Relaxed surfaces of Hf3Zr2Ge3 (Cmcm)

Miller indices refer to the conventional cell with roughly a = 13.9 Å, b = 8.0 Å, c = 5.6 Å. A slab's termination, or an adsorbate's site, needn't be the most stable one. Unless it was free, the lattice is the bulk crystal's, which may come from another functional.

A (011) slab with H added as an adsorbate (Ge24HHf24Zr16), relaxed in RPBE with the first 32 atoms held:
65
Lattice="9.8745 0 0 0 13.9776 0 0 0 23.2476" pbc="T T F"
Ge 6.633 0 6.354
Zr 1.716 1.763 6.599
Ge 5.958 4.299 6.592
Ge 5.958 9.678 6.592
Zr 1.716 12.214 6.599
Hf 7.954 2.386 6.829
Hf 7.954 11.591 6.829
Hf 3.16 4.619 6.857
Hf 3.16 9.359 6.857
Ge 0.364 4.23 7.004
Ge 0.364 9.747 7.004
Hf 5.741 6.989 7.184
Hf 0.667 6.989 7.293
Ge 9.576 0 7.367
Zr 4.863 1.774 7.525
Zr 4.863 12.203 7.525
Ge 3.258 6.989 8.464
Zr 8.13 5.229 8.614
Zr 8.13 8.748 8.614
Ge 2.736 2.747 9.01
Ge 2.736 11.231 9.01
Hf 9.746 2.3 9.13
Hf 9.746 11.677 9.13
Hf 2.372 0 9.215
Hf 7.257 0 9.233
Hf 4.824 4.7 9.237
Hf 4.824 9.278 9.237
Ge 6.931 2.739 9.485
Ge 6.931 11.238 9.485
Zr 1.534 5.226 9.796
Zr 1.534 8.752 9.796
Ge 6.421 6.989 9.962
Ge 9.779 0 10.779
Zr 4.781 1.766 10.937
Zr 4.781 12.211 10.937
Ge 9.262 4.253 11.258
Ge 9.262 9.724 11.258
Hf 1.493 2.297 11.51
Hf 3.948 6.989 11.529
Hf 8.936 6.989 11.515
Hf 1.493 11.68 11.51
Hf 6.449 4.687 11.618
Hf 6.449 9.291 11.618
Ge 3.583 4.243 11.739
Ge 3.583 9.735 11.739
Zr 8.077 1.755 12.143
Zr 8.077 12.223 12.143
Ge 3.059 0 12.213
Zr 1.454 5.214 13.219
Zr 1.454 8.764 13.219
H 7.78 0 13.331
Hf 5.611 0 13.41
Ge 6.628 6.989 13.398
Hf 0.678 0 13.566
Ge 5.95 2.754 13.736
Ge 5.95 11.224 13.736
Hf 3.158 2.348 13.881
Hf 8.247 4.586 13.908
Hf 8.247 9.392 13.908
Hf 3.158 11.63 13.881
Zr 4.605 5.225 14.146
Zr 4.605 8.752 14.146
Ge 0.372 2.677 14.17
Ge 0.372 11.3 14.17
Ge 9.551 6.989 14.39

A (011) slab with H added as an adsorbate (Ge24HHf24Zr16), relaxed in RPBE with the first 32 atoms held:
65
Lattice="9.8745 0 0 0 13.9776 0 0 0 23.2476" pbc="T T F"
Ge 6.633 0 6.354
Zr 1.716 1.763 6.599
Ge 5.958 4.299 6.592
Ge 5.958 9.678 6.592
Zr 1.716 12.214 6.599
Hf 7.954 2.386 6.829
Hf 7.954 11.591 6.829
Hf 3.16 4.619 6.857
Hf 3.16 9.359 6.857
Ge 0.364 4.23 7.004
Ge 0.364 9.747 7.004
Hf 5.741 6.989 7.184
Hf 0.667 6.989 7.293
Ge 9.576 0 7.367
Zr 4.863 1.774 7.525
Zr 4.863 12.203 7.525
Ge 3.258 6.989 8.464
Zr 8.13 5.229 8.614
Zr 8.13 8.748 8.614
Ge 2.736 2.747 9.01
Ge 2.736 11.231 9.01
Hf 9.746 2.3 9.13
Hf 9.746 11.677 9.13
Hf 2.372 0 9.215
Hf 7.257 0 9.233
Hf 4.824 4.7 9.237
Hf 4.824 9.278 9.237
Ge 6.931 2.739 9.485
Ge 6.931 11.238 9.485
Zr 1.534 5.226 9.796
Zr 1.534 8.752 9.796
Ge 6.421 6.989 9.962
Ge 9.792 0 10.767
Zr 4.797 1.776 10.963
Zr 4.797 12.202 10.963
Ge 9.261 4.254 11.259
Ge 9.261 9.723 11.259
Hf 1.487 2.312 11.518
Hf 8.936 6.989 11.526
Hf 1.487 11.665 11.518
Hf 6.45 4.701 11.623
Hf 3.955 6.989 11.551
Hf 6.45 9.277 11.623
Ge 3.583 4.232 11.757
Ge 3.583 9.746 11.757
Ge 3.003 0 12.106
Zr 8.08 1.75 12.112
Zr 8.08 12.227 12.112
Zr 1.455 5.22 13.221
Zr 1.455 8.757 13.221
Ge 6.628 6.989 13.428
Hf 0.528 0 13.547
Hf 5.589 0 13.478
Ge 5.981 2.752 13.724
Ge 5.981 11.225 13.724
Hf 3.211 2.212 13.9
Hf 8.263 4.576 13.905
Hf 8.263 9.402 13.905
Hf 3.211 11.765 13.9
Zr 4.621 5.191 14.15
Zr 4.621 8.786 14.15
Ge 0.419 2.687 14.182
Ge 0.419 11.291 14.182
Ge 9.559 6.989 14.397
H 3.942 0 14.716

A (011) slab with OH added as an adsorbate (Ge24HHf24OZr16), relaxed in RPBE with the first 32 atoms held:
66
Lattice="9.8745 0 0 0 13.9776 0 0 0 23.2476" pbc="T T F"
Ge 6.633 0 6.354
Zr 1.716 1.763 6.599
Ge 5.958 4.299 6.592
Ge 5.958 9.678 6.592
Zr 1.716 12.214 6.599
Hf 7.954 2.386 6.829
Hf 7.954 11.591 6.829
Hf 3.16 4.619 6.857
Hf 3.16 9.359 6.857
Ge 0.364 4.23 7.004
Ge 0.364 9.747 7.004
Hf 5.741 6.989 7.184
Hf 0.667 6.989 7.293
Ge 9.576 0 7.367
Zr 4.863 1.774 7.525
Zr 4.863 12.203 7.525
Ge 3.258 6.989 8.464
Zr 8.13 5.229 8.614
Zr 8.13 8.748 8.614
Ge 2.736 2.747 9.01
Ge 2.736 11.231 9.01
Hf 9.746 2.3 9.13
Hf 9.746 11.677 9.13
Hf 2.372 0 9.215
Hf 7.257 0 9.233
Hf 4.824 4.7 9.237
Hf 4.824 9.278 9.237
Ge 6.931 2.739 9.485
Ge 6.931 11.238 9.485
Zr 1.534 5.226 9.796
Zr 1.534 8.752 9.796
Ge 6.421 6.989 9.962
Ge 9.771 0 10.792
Zr 4.788 1.76 10.962
Zr 4.788 12.217 10.962
Ge 9.264 4.243 11.257
Ge 9.264 9.734 11.257
Hf 1.503 2.289 11.51
Hf 3.954 6.989 11.508
Hf 8.944 6.989 11.491
Hf 1.503 11.688 11.51
Hf 6.459 4.661 11.599
Hf 6.459 9.316 11.599
Ge 3.607 4.255 11.774
Ge 3.607 9.723 11.774
Zr 8.062 1.762 12.148
Zr 8.062 12.215 12.148
Ge 3.064 0 12.306
Zr 1.418 5.217 13.17
Zr 1.418 8.76 13.17
Ge 6.638 6.989 13.263
Hf 5.645 0 13.494
Hf 0.574 0 13.57
Ge 5.935 2.779 13.759
Ge 5.935 11.198 13.759
Hf 3.167 2.373 13.896
Hf 8.224 4.609 13.912
Hf 8.224 9.368 13.912
Hf 3.167 11.605 13.896
Ge 0.365 2.7 14.147
Ge 0.365 11.277 14.147
Zr 4.578 5.391 14.237
Zr 4.578 8.586 14.238
Ge 9.584 6.989 14.384
O 4.185 6.988 15.692
H 3.335 6.989 16.168

A (011) slab with OH added as an adsorbate (Ge24HHf24OZr16), relaxed in RPBE with the first 32 atoms held:
66
Lattice="9.8745 0 0 0 13.9776 0 0 0 23.2476" pbc="T T F"
Ge 6.633 0 6.354
Zr 1.716 1.763 6.599
Ge 5.958 4.299 6.592
Ge 5.958 9.678 6.592
Zr 1.716 12.214 6.599
Hf 7.954 2.386 6.829
Hf 7.954 11.591 6.829
Hf 3.16 4.619 6.857
Hf 3.16 9.359 6.857
Ge 0.364 4.23 7.004
Ge 0.364 9.747 7.004
Hf 5.741 6.989 7.184
Hf 0.667 6.989 7.293
Ge 9.576 0 7.367
Zr 4.863 1.774 7.525
Zr 4.863 12.203 7.525
Ge 3.258 6.989 8.464
Zr 8.13 5.229 8.614
Zr 8.13 8.748 8.614
Ge 2.736 2.747 9.01
Ge 2.736 11.231 9.01
Hf 9.746 2.3 9.13
Hf 9.746 11.677 9.13
Hf 2.372 0 9.215
Hf 7.257 0 9.233
Hf 4.824 4.7 9.237
Hf 4.824 9.278 9.237
Ge 6.931 2.739 9.485
Ge 6.931 11.238 9.485
Zr 1.534 5.226 9.796
Zr 1.534 8.752 9.796
Ge 6.421 6.989 9.962
Ge 9.782 13.97 10.779
Zr 4.785 1.749 10.942
Zr 4.79 12.216 10.951
Ge 9.274 4.252 11.269
Ge 9.264 9.729 11.257
Hf 1.492 2.294 11.53
Hf 3.956 6.987 11.523
Hf 8.939 6.994 11.498
Hf 1.495 11.676 11.51
Hf 6.467 4.691 11.593
Hf 6.451 9.293 11.614
Ge 3.597 4.237 11.738
Ge 3.591 9.733 11.737
Zr 8.06 1.742 12.109
Zr 8.064 12.216 12.126
Ge 3.056 13.969 12.262
Zr 1.461 8.757 13.207
Zr 1.457 5.175 13.268
Ge 6.646 7 13.379
Hf 5.642 0.002 13.455
Hf 0.6 13.956 13.557
Ge 5.951 2.751 13.7
Ge 5.961 11.221 13.741
Hf 3.145 2.353 13.916
Hf 8.24 4.605 13.905
Hf 8.248 9.38 13.903
Hf 3.166 11.608 13.885
Ge 0.251 2.615 14.132
Zr 4.677 5.209 14.136
Zr 4.613 8.752 14.142
Ge 0.373 11.275 14.161
Ge 9.571 6.983 14.379
O 2.831 4.336 15.025
H 2.356 4.384 15.872
